Relaxed structures: P42/nmc ZrO2(100) on Cc Cu2SiS3(010)

2 cells of ZrO2(100) on 1 of Cu2SiS3(010), with [01-1] along [001]; the film is strained by +2.2% and −2.2% in the plane and −0.5% along its normal. The learned potential PET-MAD placed the film on the substrate, for up to three pairs of terminations. DFT then relaxed up to 6 Å on each side of the interface, with the rest of the substrate held and the rest of the film rigid, and the same atoms of each slab alone.

The interface (16 Cu, 44 O, 24 S, 8 Si and 22 Zr atoms), relaxed in r2SCAN+rVV10:
114
Lattice="6.2664 0 0 -1.9758 5.9656 0 0 0 53.76" pbc="T T F"
S 0.128 2.326 6.624
S 2.093 5.192 6.756
Cu 5.871 0.334 7.502
Si 1.754 3.282 7.471
S 3.193 2.322 8.641
Cu -0.787 2.967 8.606
Cu 1.22 5.957 8.731
S -0.974 5.27 8.908
Cu 2.164 2.993 10.547
Si 0.097 0.13 10.597
S 0.008 2.228 10.634
S 2.293 5.309 10.703
S -0.844 5.3 12.392
Si 3.219 0.141 12.49
S 3.131 2.234 12.485
Cu -0.987 2.99 12.521
S 2.131 5.275 14.196
Cu 6.254 0.014 14.262
S -0.014 2.292 14.443
Cu 2.132 2.997 14.377
Cu 3.134 0.007 16.118
Si -0.903 3.124 16.149
S 3.277 2.317 16.247
S -0.99 5.216 16.154
S 0.144 2.317 17.925
Si 2.231 3.124 18.023
S 2.143 5.216 18.018
Cu 0.001 0.007 18.055
S 3.119 2.292 19.729
Cu 5.266 2.997 19.796
Cu 3.12 0.014 19.91
S -1.002 5.275 19.977
Si 0.085 0.141 21.682
S -0.002 2.234 21.687
Cu 2.146 2.99 21.651
S 2.289 5.3 21.781
S 3.152 2.233 23.529
S -0.835 5.299 23.457
Si 3.225 0.145 23.559
Cu -0.967 2.989 23.615
Cu -0.012 0.1 25.274
S 2.17 5.257 25.254
Cu 2.127 2.994 25.395
S -0.011 2.346 25.571
S -0.965 5.231 27.13
S 3.269 2.275 27.207
Cu 1.258 5.923 27.179
Si -1.015 3.089 27.282
O -0.298 2.642 28.705
O 1.836 5.498 29.131
Zr 6.05 0.104 29.322
Zr 1.973 3.172 29.32
O 1.55 1.163 29.48
O 3.82 4.07 29.486
Zr 2.866 0.227 30.837
O 5.161 1.01 30.928
O 3.05 2.334 31.04
Zr 4.979 3.237 31.011
O 0.886 3.774 30.96
O -1.05 5.348 31.043
O 3.77 4.108 32.728
O 1.716 5.615 32.711
Zr 5.977 0.268 32.771
O 1.591 1.149 32.828
O -0.439 2.607 32.808
Zr 1.837 3.208 32.775
Zr 2.812 0.273 34.539
O 5.117 0.863 34.539
O 3.068 2.351 34.541
Zr 4.957 3.256 34.539
O 0.996 3.846 34.539
O -1.053 5.334 34.541
Zr 5.959 0.261 36.328
O 1.583 1.163 36.33
O -0.468 2.648 36.329
Zr 1.838 3.243 36.328
O 3.728 4.146 36.33
O 1.677 5.631 36.329
Zr 2.812 0.273 38.117
O 5.117 0.863 38.117
O 3.068 2.351 38.118
Zr 4.957 3.256 38.117
O 0.996 3.846 38.117
O -1.053 5.334 38.118
Zr 5.959 0.261 39.906
O 1.583 1.163 39.907
O -0.468 2.648 39.907
Zr 1.838 3.243 39.906
O 3.728 4.146 39.907
O 1.677 5.631 39.907
Zr 2.812 0.273 41.695
O 5.117 0.863 41.695
O 3.068 2.351 41.696
Zr 4.957 3.256 41.695
O 0.996 3.846 41.695
O -1.053 5.334 41.696
Zr 5.994 0.225 43.387
O 1.557 1.174 43.386
Zr 1.873 3.208 43.387
O 3.702 4.157 43.386
O -0.487 2.657 43.513
O 1.659 5.64 43.513
O 5.213 0.799 45.275
O 3.178 2.269 45.292
O 1.092 3.782 45.275
O -0.943 5.251 45.292
Zr 3.056 0.093 45.517
Zr 5.201 3.075 45.517
Zr 6.22 0.066 46.829
Zr 2.099 3.049 46.829
O 1.917 0.916 47.128
O -0.039 2.332 47.091
O 4.063 3.898 47.128
O 2.107 5.315 47.091

The strained slab of P42/nmc ZrO2(100) alone (44 O and 22 Zr atoms), relaxed in r2SCAN+rVV10:
66
Lattice="6.2664 0 0 -1.9758 5.9656 0 0 0 32" pbc="T T F"
O 1.954 0.896 7.005
O -0.001 2.317 7.04
O 4.1 3.879 7.005
O 2.145 5.3 7.04
Zr 6.246 0.055 7.292
Zr 2.124 3.037 7.292
Zr 3.081 0.082 8.607
Zr 5.227 3.064 8.607
O 5.229 0.799 8.838
O 3.194 2.264 8.839
O 1.108 3.782 8.838
O -0.927 5.246 8.839
O -0.441 2.64 10.604
O 1.705 5.623 10.604
Zr 6.023 0.202 10.721
O 1.596 1.149 10.726
Zr 1.902 3.185 10.721
O 3.742 4.132 10.726
Zr 2.844 0.257 12.42
O 5.149 0.847 12.42
O 3.1 2.335 12.421
Zr 4.989 3.24 12.42
O 1.028 3.83 12.42
O -1.021 5.318 12.421
Zr 5.991 0.244 14.209
O 1.615 1.147 14.21
O -0.436 2.632 14.21
Zr 1.87 3.227 14.209
O 3.76 4.13 14.21
O 1.709 5.615 14.21
Zr 2.844 0.257 15.997
O 5.149 0.847 15.998
O 3.1 2.335 15.999
Zr 4.989 3.24 15.997
O 1.028 3.83 15.998
O -1.021 5.318 15.999
Zr 5.991 0.244 17.787
O 1.615 1.147 17.788
O -0.436 2.632 17.787
Zr 1.87 3.227 17.787
O 3.76 4.13 17.788
O 1.709 5.615 17.787
Zr 2.844 0.257 19.575
O 5.149 0.847 19.575
O 3.1 2.335 19.577
Zr 4.989 3.24 19.575
O 1.028 3.83 19.575
O -1.021 5.318 19.577
Zr 6.026 0.209 21.267
O 1.589 1.158 21.267
Zr 1.905 3.192 21.267
O 3.734 4.141 21.267
O -0.455 2.641 21.393
O 1.69 5.624 21.393
O 5.245 0.783 23.156
O 3.21 2.252 23.172
O 1.124 3.766 23.156
O -0.912 5.235 23.172
Zr 3.087 0.076 23.398
Zr 5.233 3.059 23.398
Zr -0.014 0.05 24.71
Zr 2.131 3.033 24.71
O 1.949 0.9 25.008
O -0.007 2.316 24.971
O 4.095 3.882 25.008
O 2.139 5.299 24.971
